Relaxed structures from a DFT study of a free-standing (010) film of 6 cation layers cut from polar orthorhombic (Pca21) ZrO2; polar axis c, with 1 × (3 O replaced by 2 N) on each face per 27 Å² cell

They can include metastable forms, forms that only their symmetry keeps from distorting, and reference structures, such as a clean host or a free molecule. Many lattices were held, and may come from another functional. Learned potentials proposed many of the starting structures, and made any amorphous part.

A film (4 N, 18 O and 12 Zr atoms), relaxed in r2SCAN+rVV10:
34
Lattice="5.0847 0 0 0 5.2732 0 0 0 28.6" pbc="T T F"
O 5.001 1.299 6.989
Zr 1.033 0.24 8.314
Zr 3.885 2.379 8.302
O 2.504 4.001 8.853
O 5.049 3.897 9.035
N 2.461 1.315 9.248
N 5.001 1.317 9.629
Zr 3.675 5.115 10.401
Zr 1.266 2.774 10.462
O 3.184 3.265 11.336
O 0.65 4.598 11.374
O 3.122 0.671 12.152
O 0.642 1.983 12.232
Zr 1.231 0.158 13.131
Zr 3.784 2.461 13.133
O 5.036 3.882 14.086
O 2.517 4.006 14.074
O 5.036 1.245 14.514
O 2.517 1.369 14.526
Zr 1.231 2.794 15.469
Zr 3.784 5.097 15.467
O 3.122 3.308 16.447
O 0.642 4.62 16.368
O 0.649 1.961 17.226
O 3.183 0.629 17.264
Zr 1.265 0.138 18.138
Zr 3.674 2.479 18.199
N 4.999 3.954 18.971
N 2.46 3.952 19.352
O 5.047 1.261 19.565
O 2.503 1.366 19.747
Zr 1.032 2.877 20.286
Zr 3.883 5.017 20.298
O 5.001 3.938 21.611

A film (4 N, 18 O and 12 Zr atoms), relaxed in r2SCAN+rVV10:
34
Lattice="5.0847 0 0 0 5.2732 0 0 0 28.7" pbc="T T F"
O 2.454 1.324 7.021
Zr 1.335 0.246 8.334
Zr 3.569 2.384 8.346
O 5.04 3.896 8.887
O 2.5 4.002 9.066
N 4.996 1.308 9.282
N 2.451 1.307 9.66
Zr 1.127 2.784 10.435
Zr 3.8 5.123 10.495
O 3.177 3.301 11.404
O 0.626 4.628 11.38
O 0.572 1.948 12.181
O 3.164 0.642 12.263
Zr 1.239 0.165 13.173
Zr 3.763 2.461 13.159
O 5.042 3.884 14.104
O 2.504 4.017 14.133
O 5.042 1.25 14.534
O 2.496 1.386 14.567
Zr 1.222 2.816 15.502
Zr 3.779 5.101 15.508
O 0.586 4.616 16.427
O 3.081 3.33 16.517
O 0.562 1.944 17.221
O 3.134 0.645 17.289
Zr 1.231 0.198 18.189
Zr 3.738 2.442 18.241
N 5.02 3.956 19.038
O 2.47 3.988 19.376
N 5.083 1.273 19.66
O 2.536 1.415 19.748
Zr 1.017 2.855 20.36
Zr 3.952 5.07 20.36
O 5.014 3.953 21.679

A film (4 N, 18 O and 12 Zr atoms), relaxed in r2SCAN+rVV10:
34
Lattice="5.0847 0 0 0 5.2732 0 0 0 28.6" pbc="T T F"
O 4.992 1.254 7.004
Zr 1.045 0.15 8.282
Zr 3.874 2.393 8.275
O 2.519 3.974 8.717
N 5.05 3.859 9.046
N 2.454 1.281 9.278
O 4.996 1.281 9.625
Zr 1.249 2.781 10.433
Zr 3.683 5.051 10.369
O 3.119 3.293 11.322
O 0.624 4.611 11.384
O 3.126 0.678 12.138
O 0.587 1.978 12.177
Zr 1.233 0.163 13.116
Zr 3.776 2.451 13.115
O 5.034 3.881 14.073
O 2.512 4.012 14.06
O 5.037 1.252 14.492
O 2.515 1.381 14.513
Zr 3.784 5.101 15.449
Zr 1.227 2.803 15.456
O 3.117 3.319 16.436
O 0.637 4.629 16.353
O 3.179 0.638 17.245
O 0.643 1.969 17.212
Zr 1.264 0.146 18.124
Zr 3.673 2.485 18.184
N 4.998 3.961 18.957
N 2.459 3.96 19.338
O 5.046 1.268 19.552
O 2.502 1.373 19.73
Zr 1.03 2.885 20.272
Zr 3.882 5.023 20.283
O 4.999 3.945 21.596
